Relaxed structures from a DFT study of the reaction O-GaEt2* + H2O → O-GaEt(OH)* + C2H6 (co-reactant's ligand exchange; following O-H* + GaEt3 → O-GaEt2* + C2H6; the grafted Ga is bonded to one O and one OH of the surface) on hydroxylated wurtzite ZnO(0001), with 5.6 bridging OH per nm²

They can include metastable forms and reference structures, such as a clean host or a free molecule. Learned potentials proposed many of the starting structures, and made any amorphous part.

A slab (C4GaH23O55Zn48), relaxed in r2SCAN+rVV10 with the first 54 atoms held:
131
Lattice="11.174 0 0 -5.587 9.677 0 0 0 27.5" pbc="T T F"
H 0.863 1.576 6
H 6.45 1.576 6
H 0.863 4.802 6
H 6.45 4.801 6
H 0.863 8.027 6
H 6.45 8.027 6
O 0.86 1.577 6.964
O 6.447 1.577 6.964
O 3.672 3.197 6.997
O 9.259 3.197 6.997
O 0.86 4.803 6.964
O 6.447 4.803 6.964
O -1.915 6.423 6.997
O 3.672 6.423 6.997
O 0.86 8.028 6.964
O 6.447 8.029 6.964
O -1.915 9.648 6.997
O 3.672 9.649 6.997
Zn 4.475 1.585 7.592
Zn 10.062 1.585 7.592
Zn 1.898 3.19 7.625
Zn 7.486 3.19 7.625
Zn -1.112 4.81 7.592
Zn 4.475 4.81 7.592
Zn -3.689 6.416 7.625
Zn 1.899 6.416 7.625
Zn -1.112 8.036 7.592
Zn 4.475 8.036 7.592
Zn -3.689 9.642 7.625
Zn 1.898 9.642 7.625
O 4.606 1.587 9.586
O 10.193 1.587 9.586
O 1.751 3.179 9.559
O 7.339 3.179 9.559
O -0.981 4.812 9.586
O 4.606 4.812 9.586
O 1.752 6.405 9.559
O 7.339 6.405 9.559
O -0.981 8.038 9.586
O 4.606 8.038 9.586
O -3.836 9.63 9.559
O 1.751 9.63 9.559
Zn 3.638 3.2 10.166
Zn 9.225 3.2 10.166
Zn -1.949 6.425 10.166
Zn 3.638 6.425 10.166
Zn -1.949 9.651 10.166
Zn 3.638 9.651 10.166
Zn 0.864 1.565 10.272
Zn 6.451 1.565 10.272
Zn 0.864 4.791 10.272
Zn 6.451 4.79 10.272
Zn 0.864 8.016 10.272
Zn 6.451 8.016 10.272
O 3.578 3.201 12.132
O 9.17 3.234 12.139
O -1.977 6.376 12.119
O 3.582 6.448 12.145
O -1.991 9.628 12.122
O 3.621 9.673 12.123
O 0.902 1.55 12.236
O 6.452 1.575 12.208
O 6.424 4.781 12.214
O 0.904 8.049 12.226
O 6.468 7.996 12.234
O 0.885 4.805 12.262
Zn 4.549 1.579 12.687
Zn 10.149 1.624 12.678
Zn 4.527 4.819 12.716
Zn -1.024 8.003 12.657
Zn 4.554 8.056 12.712
Zn -1.019 4.806 12.815
Zn 7.398 0.001 12.915
Zn 1.782 3.174 12.945
Zn 7.343 3.18 12.931
Zn 7.39 6.358 12.888
Zn -3.785 9.6 12.922
Zn 1.777 6.438 12.956
O 4.474 1.567 14.604
O 10.178 1.723 14.599
O -1.032 7.929 14.563
O 4.432 4.856 14.651
O 4.558 8.135 14.661
O -0.987 4.809 14.777
O 7.474 0.079 14.89
O 7.285 3.166 14.898
O 7.388 6.275 14.862
O 1.776 3.112 14.979
O 1.776 6.523 14.997
O -3.77 9.507 14.955
Zn 9.356 0.105 15.349
Zn 3.703 3.181 15.341
Zn 9.168 3.236 15.332
Zn -1.815 9.567 15.315
Zn 0.767 1.453 15.425
Zn -1.911 6.419 15.435
Zn 3.708 6.517 15.366
Zn 6.363 7.861 15.39
Zn 0.74 8.207 15.42
Zn 0.846 4.815 15.521
Zn 6.205 1.538 15.621
Zn 6.218 4.753 15.554
O -0.257 9.517 16.614
O 5.263 3.192 16.691
O 5.338 6.523 16.671
O 10.686 0.602 16.849
O -1.579 3.026 17.307
O -1.315 6.813 17.264
H 3.131 1.477 17.379
H -1.196 2.117 17.364
O 0.396 4.694 17.408
H -0.802 3.656 17.478
H -0.688 6.101 17.524
H 5.404 9.675 17.535
H 5.151 3.162 17.645
H 5.298 6.566 17.631
H -3.403 8.793 17.691
H 1.79 7.109 17.77
H 2.14 8.841 17.861
H 1.103 4.58 18.047
Ga -0.922 8.533 18.104
C 2.735 1.114 18.336
H 1.708 1.488 18.427
C -2.748 9.268 18.439
C 1.903 7.955 18.461
H 3.329 1.605 19.112
H 2.781 7.744 19.084
C 0.628 8.172 19.284
H -3.117 8.926 19.411
H 0.42 7.289 19.895
H 0.774 9.002 19.982

A slab (C4GaH23O55Zn48), relaxed in r2SCAN+rVV10 with the first 54 atoms held:
131
Lattice="11.174 0 0 -5.587 9.677 0 0 0 27.5" pbc="T T F"
H 0.863 1.576 6
H 6.45 1.576 6
H 0.863 4.802 6
H 6.45 4.801 6
H 0.863 8.027 6
H 6.45 8.027 6
O 0.86 1.577 6.964
O 6.447 1.577 6.964
O 3.672 3.197 6.997
O 9.259 3.197 6.997
O 0.86 4.803 6.964
O 6.447 4.803 6.964
O -1.915 6.423 6.997
O 3.672 6.423 6.997
O 0.86 8.028 6.964
O 6.447 8.029 6.964
O -1.915 9.648 6.997
O 3.672 9.649 6.997
Zn 4.475 1.585 7.592
Zn 10.062 1.585 7.592
Zn 1.898 3.19 7.625
Zn 7.486 3.19 7.625
Zn -1.112 4.81 7.592
Zn 4.475 4.81 7.592
Zn -3.689 6.416 7.625
Zn 1.899 6.416 7.625
Zn -1.112 8.036 7.592
Zn 4.475 8.036 7.592
Zn -3.689 9.642 7.625
Zn 1.898 9.642 7.625
O 4.606 1.587 9.586
O 10.193 1.587 9.586
O 1.751 3.179 9.559
O 7.339 3.179 9.559
O -0.981 4.812 9.586
O 4.606 4.812 9.586
O 1.752 6.405 9.559
O 7.339 6.405 9.559
O -0.981 8.038 9.586
O 4.606 8.038 9.586
O -3.836 9.63 9.559
O 1.751 9.63 9.559
Zn 3.638 3.2 10.166
Zn 9.225 3.2 10.166
Zn -1.949 6.425 10.166
Zn 3.638 6.425 10.166
Zn -1.949 9.651 10.166
Zn 3.638 9.651 10.166
Zn 0.864 1.565 10.272
Zn 6.451 1.565 10.272
Zn 0.864 4.791 10.272
Zn 6.451 4.79 10.272
Zn 0.864 8.016 10.272
Zn 6.451 8.016 10.272
O 9.213 0 12.129
O 3.58 3.192 12.13
O -2.003 6.378 12.126
O 3.575 6.433 12.135
O -1.974 9.622 12.113
O 0.893 1.55 12.239
O 6.462 1.582 12.209
O 9.174 3.221 12.151
O 6.433 4.802 12.22
O 6.465 7.999 12.216
O 0.908 8.052 12.227
O 0.877 4.801 12.264
Zn 4.556 1.573 12.68
Zn 10.152 1.619 12.715
Zn 4.533 4.814 12.705
Zn -1.023 7.993 12.655
Zn 4.559 8.041 12.694
Zn -1.031 4.814 12.803
Zn 7.402 0.003 12.913
Zn 1.785 3.169 12.935
Zn 7.337 3.196 12.93
Zn 1.776 6.436 12.949
Zn 7.368 6.391 12.947
Zn -3.775 9.588 12.899
O 4.502 1.547 14.596
O 4.429 4.821 14.636
O -1.006 7.899 14.561
O 4.53 8.079 14.622
O 10.186 1.705 14.664
O -1.008 4.809 14.77
O 7.479 0.086 14.897
O 7.274 3.197 14.905
O 7.34 6.361 14.924
O -3.71 9.507 14.886
O 1.782 3.098 14.976
O 1.763 6.5 14.993
Zn 9.366 0.051 15.334
Zn 3.717 3.152 15.328
Zn 9.159 3.223 15.309
Zn -1.793 9.544 15.299
Zn 0.812 1.411 15.397
Zn -1.943 6.425 15.431
Zn 3.697 6.479 15.353
Zn 0.755 8.196 15.412
Zn 0.833 4.795 15.478
Zn 6.216 1.542 15.615
Zn 6.201 4.797 15.556
Zn 6.282 7.976 15.565
O 10.975 0.05 16.647
O -0.253 9.483 16.619
O 5.268 3.155 16.704
O 5.266 6.442 16.696
O -1.688 3.216 17.339
O -1.341 6.772 17.286
H 3.059 1.402 17.366
O 0.383 4.61 17.382
H -0.803 3.771 17.456
H -0.681 6.085 17.514
H 10.892 0.167 17.598
H 5.095 3.088 17.647
H 5.156 6.487 17.65
H 8.811 3.682 17.843
H 1.802 7.008 17.754
H 2.172 8.735 17.813
H -3.41 8.738 17.869
H 1.085 4.378 17.995
Ga -0.898 8.5 18.11
C 2.762 1.081 18.373
C 1.932 7.862 18.431
H 1.742 1.45 18.542
C -2.698 9.243 18.537
H 2.816 7.651 19.045
H 3.417 1.616 19.068
C 0.669 8.106 19.263
H -2.989 8.948 19.55
H 0.453 7.231 19.884
H 0.837 8.936 19.956

A slab (C4GaH23O55Zn48), relaxed in r2SCAN+rVV10 with the first 54 atoms held:
131
Lattice="11.174 0 0 -5.587 9.677 0 0 0 27.5" pbc="T T F"
H 0.863 1.576 6
H 6.45 1.576 6
H 0.863 4.802 6
H 6.45 4.801 6
H 0.863 8.027 6
H 6.45 8.027 6
O 0.86 1.577 6.964
O 6.447 1.577 6.964
O 3.672 3.197 6.997
O 9.259 3.197 6.997
O 0.86 4.803 6.964
O 6.447 4.803 6.964
O -1.915 6.423 6.997
O 3.672 6.423 6.997
O 0.86 8.028 6.964
O 6.447 8.029 6.964
O -1.915 9.648 6.997
O 3.672 9.649 6.997
Zn 4.475 1.585 7.592
Zn 10.062 1.585 7.592
Zn 1.898 3.19 7.625
Zn 7.486 3.19 7.625
Zn -1.112 4.81 7.592
Zn 4.475 4.81 7.592
Zn -3.689 6.416 7.625
Zn 1.899 6.416 7.625
Zn -1.112 8.036 7.592
Zn 4.475 8.036 7.592
Zn -3.689 9.642 7.625
Zn 1.898 9.642 7.625
O 4.606 1.587 9.586
O 10.193 1.587 9.586
O 1.751 3.179 9.559
O 7.339 3.179 9.559
O -0.981 4.812 9.586
O 4.606 4.812 9.586
O 1.752 6.405 9.559
O 7.339 6.405 9.559
O -0.981 8.038 9.586
O 4.606 8.038 9.586
O -3.836 9.63 9.559
O 1.751 9.63 9.559
Zn 3.638 3.2 10.166
Zn 9.225 3.2 10.166
Zn -1.949 6.425 10.166
Zn 3.638 6.425 10.166
Zn -1.949 9.651 10.166
Zn 3.638 9.651 10.166
Zn 0.864 1.565 10.272
Zn 6.451 1.565 10.272
Zn 0.864 4.791 10.272
Zn 6.451 4.79 10.272
Zn 0.864 8.016 10.272
Zn 6.451 8.016 10.272
O 3.602 3.219 12.145
O 9.174 3.204 12.123
O -2.026 6.414 12.104
O -1.991 9.635 12.106
O 3.602 9.676 12.127
O 0.9 1.567 12.239
O 6.468 1.573 12.213
O 3.581 6.394 12.162
O 0.918 8.022 12.23
O 6.439 8.032 12.21
O 0.886 4.795 12.251
O 6.448 4.783 12.257
Zn -1.018 8.015 12.63
Zn 4.554 1.577 12.669
Zn 10.154 1.61 12.695
Zn -1.044 4.822 12.688
Zn 4.531 8.036 12.686
Zn 4.551 4.808 12.812
Zn 1.804 3.177 12.943
Zn 7.378 3.159 12.948
Zn 7.348 6.431 12.906
Zn -3.782 9.605 12.918
Zn 1.794 9.658 12.929
Zn 1.776 6.411 12.988
O -1.023 7.947 14.526
O 4.509 1.531 14.574
O 10.17 1.694 14.633
O -1.089 4.883 14.606
O 4.46 8.085 14.604
O 4.558 4.807 14.797
O 7.419 0.028 14.923
O 7.292 6.489 14.896
O -3.743 9.548 14.907
O 1.813 3.133 14.986
O 7.397 3.11 14.951
O 1.731 6.404 15.054
Zn 9.316 0.07 15.305
Zn -1.976 6.466 15.331
Zn -1.821 9.555 15.321
Zn 0.791 1.471 15.398
Zn 3.752 3.12 15.411
Zn -1.865 3.271 15.406
Zn 6.464 4.781 15.385
Zn 3.69 6.469 15.426
Zn 0.683 4.732 15.463
Zn 0.704 8.119 15.461
Zn 6.209 1.497 15.611
Zn 6.192 8.057 15.585
O 10.908 0.164 16.662
O -0.339 9.388 16.681
O 5.054 2.688 16.934
O -0.513 3.801 16.857
O 4.986 6.864 16.942
O -1.093 6.653 17.091
O 6.478 4.796 17.411
H 2.715 1.094 17.535
H 4.731 2.008 17.537
H -0.211 3.204 17.548
H 5.906 3.988 17.516
H 5.878 5.587 17.505
H -0.988 5.789 17.515
H 10.903 0.174 17.624
H 4.614 7.437 17.62
H 1.834 6.918 17.829
H -3.444 8.349 17.87
H 2.145 8.656 17.865
Ga -0.91 8.319 18.127
C 2.568 0.689 18.545
C 1.926 7.784 18.495
C -2.775 8.857 18.58
H 1.552 0.971 18.849
H 2.806 7.607 19.127
H 3.25 1.23 19.208
C 0.648 8.001 19.309
H -3.038 8.457 19.564
H 0.459 7.133 19.948
H 0.777 8.853 19.984

A slab (C4GaH23O55Zn48), relaxed in r2SCAN+rVV10 with the first 54 atoms held:
131
Lattice="11.174 0 0 -5.587 9.677 0 0 0 27.5" pbc="T T F"
H 0.863 1.576 6
H 6.45 1.576 6
H 0.863 4.802 6
H 6.45 4.802 6
H 0.863 8.027 6
H 6.45 8.027 6
O 0.86 1.577 6.964
O 6.447 1.577 6.964
O 3.672 3.197 6.997
O 9.259 3.197 6.997
O 0.86 4.803 6.964
O 6.447 4.803 6.964
O -1.915 6.423 6.997
O 3.672 6.423 6.997
O 0.86 8.028 6.964
O 6.447 8.029 6.964
O -1.915 9.648 6.997
O 3.672 9.648 6.997
Zn 4.475 1.585 7.592
Zn 10.062 1.585 7.592
Zn 1.898 3.19 7.626
Zn 7.486 3.19 7.626
Zn -1.112 4.81 7.592
Zn 4.475 4.81 7.592
Zn -3.688 6.416 7.626
Zn 1.898 6.416 7.626
Zn -1.112 8.036 7.592
Zn 4.475 8.036 7.592
Zn -3.688 9.642 7.626
Zn 1.898 9.642 7.626
O 4.606 1.587 9.586
O 10.193 1.587 9.586
O 1.752 3.179 9.559
O 7.339 3.179 9.559
O -0.981 4.812 9.586
O 4.606 4.812 9.586
O 1.752 6.405 9.559
O 7.339 6.405 9.559
O -0.981 8.038 9.586
O 4.606 8.038 9.586
O -3.836 9.63 9.559
O 1.752 9.63 9.559
Zn 3.638 3.2 10.166
Zn 9.225 3.2 10.166
Zn -1.949 6.425 10.166
Zn 3.638 6.425 10.166
Zn -1.949 9.651 10.166
Zn 3.638 9.651 10.166
Zn 0.864 1.565 10.272
Zn 6.451 1.565 10.272
Zn 0.864 4.791 10.272
Zn 6.451 4.79 10.272
Zn 0.864 8.016 10.272
Zn 6.451 8.016 10.272
O 9.203 0.002 12.124
O 3.607 3.16 12.147
O 9.181 3.209 12.127
O -2.038 6.411 12.104
O 3.557 6.433 12.134
O -1.959 9.666 12.129
O 0.887 1.549 12.246
O 6.474 1.591 12.248
O 0.902 4.782 12.246
O 6.432 4.794 12.213
O 0.892 8.009 12.222
O 6.456 8.033 12.213
Zn -1.04 8.011 12.649
Zn 10.147 1.614 12.725
Zn -1.032 4.832 12.676
Zn 4.526 4.814 12.695
Zn 4.549 8.039 12.685
Zn 4.575 1.574 12.803
Zn 1.805 3.156 12.935
Zn 7.381 3.229 12.937
Zn 7.329 6.406 12.921
Zn -3.759 9.6 12.927
Zn 1.802 9.63 12.88
Zn 1.766 6.408 12.982
O -1.054 7.929 14.546
O -1.034 4.901 14.59
O 4.421 4.85 14.609
O 4.489 8.082 14.605
O 10.142 1.697 14.675
O 4.629 1.557 14.772
O 7.404 3.304 14.944
O 7.24 6.397 14.882
O -3.689 9.543 14.916
O 1.849 9.614 14.873
O 1.812 3.085 14.979
O 1.707 6.403 15.049
Zn 9.328 0.038 15.33
Zn -2.03 6.432 15.311
Zn 0.789 1.426 15.406
Zn 6.518 1.609 15.387
Zn 3.745 3.191 15.409
Zn -1.853 3.324 15.401
Zn 0.722 4.699 15.438
Zn 3.659 6.483 15.36
Zn -1.768 9.539 15.43
Zn 0.679 8.083 15.491
Zn 6.172 4.847 15.586
Zn 6.244 8.017 15.561
O 10.936 0.078 16.649
O 5.187 6.561 16.728
O 5.045 3.589 16.917
O -0.493 3.843 16.863
O -0.446 9.012 16.86
O -1.711 6.367 17.242
H 5.903 0.568 17.361
O 6.488 1.413 17.391
H -1.245 5.532 17.428
H 10.914 0.07 17.61
H 3.021 1.028 17.581
H 5.897 2.186 17.554
H -0.204 3.257 17.569
H 4.704 4.215 17.564
H 5.096 6.694 17.676
H 1.32 6.179 17.895
H -3.652 8.418 17.901
H 1.897 7.845 17.992
Ga -1.195 7.948 18.241
C 2.671 0.672 18.559
C 1.538 6.998 18.591
C -2.94 8.822 18.636
H 1.687 1.129 18.728
H 2.378 6.671 19.216
H 3.354 1.104 19.296
C 0.302 7.383 19.409
H -3.314 8.5 19.613
H -0.015 6.54 20.03
H 0.555 8.193 20.101

A slab (C2GaH17O55Zn48), relaxed in r2SCAN+rVV10 with the first 54 atoms held:
123
Lattice="11.174 0 0 -5.587 9.677 0 0 0 27.5" pbc="T T F"
H 0.863 1.576 6
H 6.45 1.576 6
H 0.863 4.802 6
H 6.45 4.801 6
H 0.863 8.027 6
H 6.45 8.027 6
O 0.86 1.577 6.964
O 6.447 1.577 6.964
O 3.672 3.197 6.997
O 9.259 3.197 6.997
O 0.86 4.803 6.964
O 6.447 4.803 6.964
O -1.915 6.423 6.997
O 3.672 6.423 6.997
O 0.86 8.028 6.964
O 6.447 8.029 6.964
O -1.915 9.648 6.997
O 3.672 9.649 6.997
Zn 4.475 1.585 7.592
Zn 10.062 1.585 7.592
Zn 1.898 3.19 7.625
Zn 7.486 3.19 7.625
Zn -1.112 4.81 7.592
Zn 4.475 4.81 7.592
Zn -3.689 6.416 7.625
Zn 1.899 6.416 7.625
Zn -1.112 8.036 7.592
Zn 4.475 8.036 7.592
Zn -3.689 9.642 7.625
Zn 1.898 9.642 7.625
O 4.606 1.587 9.586
O 10.193 1.587 9.586
O 1.751 3.179 9.559
O 7.339 3.179 9.559
O -0.981 4.812 9.586
O 4.606 4.812 9.586
O 1.752 6.405 9.559
O 7.339 6.405 9.559
O -0.981 8.038 9.586
O 4.606 8.038 9.586
O -3.836 9.63 9.559
O 1.751 9.63 9.559
Zn 3.638 3.2 10.166
Zn 9.225 3.2 10.166
Zn -1.949 6.425 10.166
Zn 3.638 6.425 10.166
Zn -1.949 9.651 10.166
Zn 3.638 9.651 10.166
Zn 0.864 1.565 10.272
Zn 6.451 1.565 10.272
Zn 0.864 4.791 10.272
Zn 6.451 4.79 10.272
Zn 0.864 8.016 10.272
Zn 6.451 8.016 10.272
O 9.231 0 12.123
O 3.602 3.167 12.142
O 9.164 3.224 12.139
O 3.565 6.403 12.146
O -1.999 6.452 12.123
O -1.973 9.641 12.119
O 0.874 1.582 12.226
O 6.469 1.606 12.216
O 6.46 4.773 12.232
O 0.903 8.027 12.235
O 6.431 7.97 12.202
O 0.889 4.79 12.253
Zn 4.579 1.563 12.745
Zn 10.138 1.635 12.726
Zn -1.045 4.837 12.693
Zn 4.557 4.794 12.708
Zn -1.013 8.037 12.733
Zn 4.532 8.023 12.697
Zn -3.814 9.59 12.802
Zn 7.399 0.003 12.867
Zn 1.806 3.171 12.935
Zn 7.367 6.383 12.932
Zn 7.37 3.182 13.019
Zn 1.767 6.412 12.974
O 4.483 4.77 14.642
O -1.044 4.958 14.615
O 4.465 8.035 14.631
O 4.564 1.49 14.679
O -1.003 1.746 14.677
O -0.977 8.071 14.664
O -3.872 9.503 14.749
O 7.517 0.084 14.808
O 7.347 6.375 14.91
O 1.817 3.105 14.99
O 7.403 3.199 15.012
O 1.734 6.407 15.053
Zn 9.38 0.063 15.287
Zn 3.689 6.399 15.349
Zn -1.986 9.615 15.301
Zn 0.797 1.436 15.362
Zn 3.76 3.114 15.372
Zn -1.868 3.353 15.409
Zn -1.931 6.521 15.367
Zn 0.714 4.719 15.455
Zn 6.241 7.946 15.491
Zn 0.854 8.191 15.455
Zn 6.253 4.762 15.583
Zn 6.291 1.458 15.727
O 11.004 0.055 16.668
O 5.298 3.106 16.736
O 5.278 6.397 16.687
O -0.519 3.913 16.882
O 0.379 9.415 16.91
O -1.335 6.931 17.248
O -2.377 9.645 17.275
H -0.203 3.287 17.54
H -3.264 9.326 17.469
H 10.824 0.133 17.61
H 5.184 6.422 17.642
H 5.148 3.049 17.683
H -1.058 6.13 17.71
Ga -0.886 8.675 17.981
C -0.761 8.685 19.936
H 5.999 0.84 20.052
H 4.265 1.099 20.182
H 0.043 8.014 20.248
H -1.685 8.275 20.353
C 5.077 0.423 20.463
H 5.16 0.451 21.553

A slab (C2GaH17O55Zn48), relaxed in r2SCAN+rVV10 with the first 54 atoms held:
123
Lattice="11.174 0 0 -5.587 9.677 0 0 0 27.5" pbc="T T F"
H 0.863 1.576 6
H 6.45 1.576 6
H 0.863 4.802 6
H 6.45 4.801 6
H 0.863 8.027 6
H 6.45 8.027 6
O 0.86 1.577 6.964
O 6.447 1.577 6.964
O 3.672 3.197 6.997
O 9.259 3.197 6.997
O 0.86 4.803 6.964
O 6.447 4.803 6.964
O -1.915 6.423 6.997
O 3.672 6.423 6.997
O 0.86 8.028 6.964
O 6.447 8.029 6.964
O -1.915 9.648 6.997
O 3.672 9.649 6.997
Zn 4.475 1.585 7.592
Zn 10.062 1.585 7.592
Zn 1.898 3.19 7.625
Zn 7.486 3.19 7.625
Zn -1.112 4.81 7.592
Zn 4.475 4.81 7.592
Zn -3.689 6.416 7.625
Zn 1.899 6.416 7.625
Zn -1.112 8.036 7.592
Zn 4.475 8.036 7.592
Zn -3.689 9.642 7.625
Zn 1.898 9.642 7.625
O 4.606 1.587 9.586
O 10.193 1.587 9.586
O 1.751 3.179 9.559
O 7.339 3.179 9.559
O -0.981 4.812 9.586
O 4.606 4.812 9.586
O 1.752 6.405 9.559
O 7.339 6.405 9.559
O -0.981 8.038 9.586
O 4.606 8.038 9.586
O -3.836 9.63 9.559
O 1.751 9.63 9.559
Zn 3.638 3.2 10.166
Zn 9.225 3.2 10.166
Zn -1.949 6.425 10.166
Zn 3.638 6.425 10.166
Zn -1.949 9.651 10.166
Zn 3.638 9.651 10.166
Zn 0.864 1.565 10.272
Zn 6.451 1.565 10.272
Zn 0.864 4.791 10.272
Zn 6.451 4.79 10.272
Zn 0.864 8.016 10.272
Zn 6.451 8.016 10.272
O 9.231 0 12.123
O 3.603 3.167 12.143
O 9.163 3.223 12.138
O 3.566 6.403 12.146
O -1.999 6.452 12.123
O -1.974 9.641 12.119
O 0.875 1.581 12.227
O 6.467 1.606 12.216
O 6.46 4.773 12.231
O 0.903 8.027 12.235
O 6.432 7.972 12.203
O 0.89 4.789 12.252
Zn 4.578 1.561 12.748
Zn 10.138 1.634 12.725
Zn -1.044 4.836 12.69
Zn 4.557 4.794 12.708
Zn -1.013 8.038 12.733
Zn 4.532 8.023 12.696
Zn -3.812 9.59 12.807
Zn 7.399 0.003 12.866
Zn 1.807 3.17 12.934
Zn 7.367 6.383 12.93
Zn 7.37 3.182 13.018
Zn 1.768 6.412 12.974
O 4.483 4.772 14.642
O -1.044 4.956 14.611
O 4.465 8.034 14.63
O 4.561 1.488 14.683
O -1.002 1.745 14.676
O -0.978 8.073 14.663
O 7.516 0.083 14.808
O -3.868 9.504 14.757
O 7.346 6.376 14.908
O 1.817 3.105 14.989
O 7.403 3.198 15.011
O 1.735 6.407 15.053
Zn 9.379 0.062 15.286
Zn -1.983 9.612 15.316
Zn 0.796 1.437 15.36
Zn 3.76 3.117 15.371
Zn -1.867 3.352 15.407
Zn 3.689 6.4 15.351
Zn -1.932 6.519 15.361
Zn 0.713 4.719 15.451
Zn 6.24 7.947 15.493
Zn 0.853 8.19 15.455
Zn 6.254 4.762 15.582
Zn 6.292 1.458 15.726
O 10.996 0.054 16.667
O 5.3 3.111 16.733
O 5.282 6.399 16.688
O -0.519 3.914 16.881
O 0.379 9.414 16.91
O -1.324 6.919 17.233
O -2.37 9.626 17.297
H -0.2 3.285 17.536
H -3.254 9.3 17.493
H 10.806 0.131 17.606
H 5.197 6.428 17.645
H 5.151 3.062 17.681
H -1.053 6.115 17.694
Ga -0.875 8.66 17.987
H 0.772 6.846 19.887
H 1.523 8.434 19.895
C -0.652 8.501 19.927
H -1.484 7.919 20.335
C 0.687 7.857 20.295
H -0.725 9.499 20.368
H 0.826 7.778 21.378

A slab (C2GaH17O55Zn48), relaxed in r2SCAN+rVV10 with the first 54 atoms held:
123
Lattice="11.174 0 0 -5.587 9.677 0 0 0 27.5" pbc="T T F"
H 0.863 1.576 6
H 6.45 1.576 6
H 0.863 4.802 6
H 6.45 4.801 6
H 0.863 8.027 6
H 6.45 8.027 6
O 0.86 1.577 6.964
O 6.447 1.577 6.964
O 3.672 3.197 6.997
O 9.259 3.197 6.997
O 0.86 4.803 6.964
O 6.447 4.803 6.964
O -1.915 6.423 6.997
O 3.672 6.423 6.997
O 0.86 8.028 6.964
O 6.447 8.029 6.964
O -1.915 9.648 6.997
O 3.672 9.649 6.997
Zn 4.475 1.585 7.592
Zn 10.062 1.585 7.592
Zn 1.898 3.19 7.625
Zn 7.486 3.19 7.625
Zn -1.112 4.81 7.592
Zn 4.475 4.81 7.592
Zn -3.689 6.416 7.625
Zn 1.899 6.416 7.625
Zn -1.112 8.036 7.592
Zn 4.475 8.036 7.592
Zn -3.689 9.642 7.625
Zn 1.898 9.642 7.625
O 4.606 1.587 9.586
O 10.193 1.587 9.586
O 1.751 3.179 9.559
O 7.339 3.179 9.559
O -0.981 4.812 9.586
O 4.606 4.812 9.586
O 1.752 6.405 9.559
O 7.339 6.405 9.559
O -0.981 8.038 9.586
O 4.606 8.038 9.586
O -3.836 9.63 9.559
O 1.751 9.63 9.559
Zn 3.638 3.2 10.166
Zn 9.225 3.2 10.166
Zn -1.949 6.425 10.166
Zn 3.638 6.425 10.166
Zn -1.949 9.651 10.166
Zn 3.638 9.651 10.166
Zn 0.864 1.565 10.272
Zn 6.451 1.565 10.272
Zn 0.864 4.791 10.272
Zn 6.451 4.79 10.272
Zn 0.864 8.016 10.272
Zn 6.451 8.016 10.272
O 9.23 0.001 12.123
O 3.603 3.166 12.143
O 9.163 3.223 12.138
O 3.566 6.403 12.146
O -1.999 6.452 12.123
O -1.974 9.641 12.119
O 0.874 1.582 12.227
O 6.467 1.606 12.216
O 6.46 4.773 12.232
O 0.903 8.027 12.235
O 6.431 7.971 12.202
O 0.89 4.79 12.252
Zn 4.579 1.561 12.749
Zn 10.138 1.634 12.726
Zn -1.043 4.836 12.689
Zn 4.556 4.794 12.707
Zn -1.013 8.039 12.733
Zn 4.532 8.024 12.696
Zn -3.814 9.591 12.805
Zn 7.398 0.003 12.867
Zn 1.807 3.171 12.935
Zn 7.367 6.383 12.931
Zn 7.369 3.182 13.018
Zn 1.768 6.413 12.975
O 4.484 4.77 14.642
O -1.042 4.955 14.61
O 4.464 8.035 14.63
O 4.563 1.487 14.685
O -1.004 1.745 14.677
O -0.976 8.075 14.662
O 7.514 0.083 14.809
O -3.872 9.505 14.753
O 7.347 6.377 14.909
O 1.817 3.105 14.99
O 7.403 3.198 15.011
O 1.735 6.407 15.053
Zn 9.377 0.062 15.287
Zn 3.69 6.399 15.349
Zn -1.988 9.612 15.309
Zn 0.795 1.437 15.363
Zn 3.761 3.115 15.371
Zn -1.868 3.353 15.407
Zn -1.93 6.52 15.359
Zn 0.713 4.72 15.455
Zn 6.24 7.948 15.494
Zn 0.855 8.188 15.458
Zn 6.255 4.763 15.582
Zn 6.293 1.457 15.728
O 10.997 0.053 16.667
O 5.3 3.11 16.734
O 5.28 6.399 16.688
O -0.52 3.916 16.883
O 0.394 9.409 16.922
O -1.307 6.913 17.226
O -2.364 9.619 17.286
H -0.206 3.293 17.544
H -3.248 9.293 17.487
H 10.812 0.124 17.608
H 5.191 6.426 17.644
H 5.149 3.062 17.682
H -1.035 6.107 17.683
Ga -0.864 8.656 17.986
C -0.846 8.493 19.938
H -2.479 7.053 20.069
H -0.053 7.795 20.224
H -2.993 8.727 20.226
H -0.571 9.46 20.367
C -2.196 8.024 20.483
H -2.191 7.927 21.573
